Relaxed structures from a DFT study of the aqueous cleavage of the Si-N bond of SiH-NH at a corner of the cage Si4(NH)6, whose other corners bear H (a cluster model of silicon nitride) by OH⁻; 3 further explicit waters

They can include metastable forms and fragments. Learned potentials proposed many of the starting structures.

The reactants' complex (17 H, 6 N, 4 O and 4 Si atoms, charge -1, singlet), relaxed in B3LYP-D4 in a continuum of water:
31
pbc="F F F"
N 1.475 -0.546 -2.644
Si 1.616 -0.083 -0.966
N 0.691 1.405 -0.744
Si -0.978 1.292 -1.239
N -0.979 0.789 -2.913
Si -0.163 -0.724 -3.215
N -0.897 -1.919 -2.176
Si -0.868 -1.549 -0.472
N 0.788 -1.286 -0.045
N -1.67 -0.001 -0.277
O 1.498 -1.54 2.861
O 1.177 2.463 1.927
O 0.375 0.628 3.654
O -2.031 0.561 2.561
H 2.09 -0.015 -3.267
H 3.019 0.123 -0.567
H 1.146 2.215 -1.18
H -1.726 2.551 -1.065
H -1.875 0.9 -3.395
H -0.222 -1.11 -4.637
H -0.619 -2.88 -2.392
H -1.504 -2.601 0.342
H 1.015 -1.31 0.961
H -2.684 -0.06 -0.417
H 0.959 -2.278 3.18
H 0.888 1.783 2.612
H 0.956 2.059 1.058
H 1.047 -0.695 3.236
H 0.444 0.838 4.596
H -1.131 0.593 3.012
H -1.835 0.398 1.612

The products' complex (17 H, 6 N, 4 O and 4 Si atoms, charge -1, singlet), relaxed in B3LYP-D4 in a continuum of water:
31
pbc="F F F"
N -0.059 2.594 -1.153
Si 0.681 2.104 0.333
N 1.602 0.684 -0.016
Si 1.623 -0.372 -1.389
N 0.35 0.162 -2.427
Si -0.882 1.288 -1.947
N -1.978 0.666 -0.768
Si -1.831 0.524 0.973
N -0.568 1.659 1.451
N 1.461 -2.012 -0.859
O -1.592 -0.993 1.419
O 1.116 0.358 3.438
O -1.563 -2.796 -0.514
O 0.771 -2.011 2.013
H 0.54 3.143 -1.773
H 1.495 3.196 0.909
H 2.049 0.262 0.801
H 2.938 -0.339 -2.082
H 0.191 -0.393 -3.269
H -1.606 1.699 -3.17
H -2.592 -0.056 -1.154
H -3.072 1.066 1.601
H -0.945 2.449 1.982
H 0.516 -2.407 -0.834
H 2.113 -2.696 -1.243
H 1.146 -0.526 3.006
H 0.499 0.851 2.848
H -1.6 -2.089 0.203
H -1.879 -2.35 -1.313
H -0.134 -1.624 1.8
H 1.211 -2.041 1.136

An intermediate (17 H, 6 N, 4 O and 4 Si atoms, charge -1, singlet), relaxed in B3LYP-D4 in a continuum of water:
31
pbc="F F F"
N -0.421 1.621 -1.707
Si 0.484 1.732 -0.207
N 2.027 0.974 -0.466
Si 1.877 -0.687 -0.983
N 1.035 -0.689 -2.51
Si -0.566 -0.017 -2.365
N -1.439 -0.939 -1.203
Si -0.954 -0.835 0.515
N -0.378 0.803 0.979
N 0.826 -1.456 0.146
O -2.628 -0.312 1.044
O -3.17 1.871 -0.593
O 1.271 0.649 3.269
O 2.183 -1.872 2.472
H -0.137 2.317 -2.404
H 0.626 3.14 0.217
H 2.706 1.13 0.283
H 3.214 -1.313 -1.105
H 1.567 -0.334 -3.307
H -1.241 0.055 -3.679
H -2.445 -0.799 -1.311
H -1.104 -2.028 1.409
H -1.158 1.335 1.37
H 1.659 -1.716 1.613
H 0.702 -2.443 -0.103
H -2.294 1.899 -1.041
H -3.091 1.088 0.006
H 1.668 -0.241 3.14
H 0.686 0.733 2.47
H -3.232 -1.063 1.133
H 1.726 -2.6 2.917
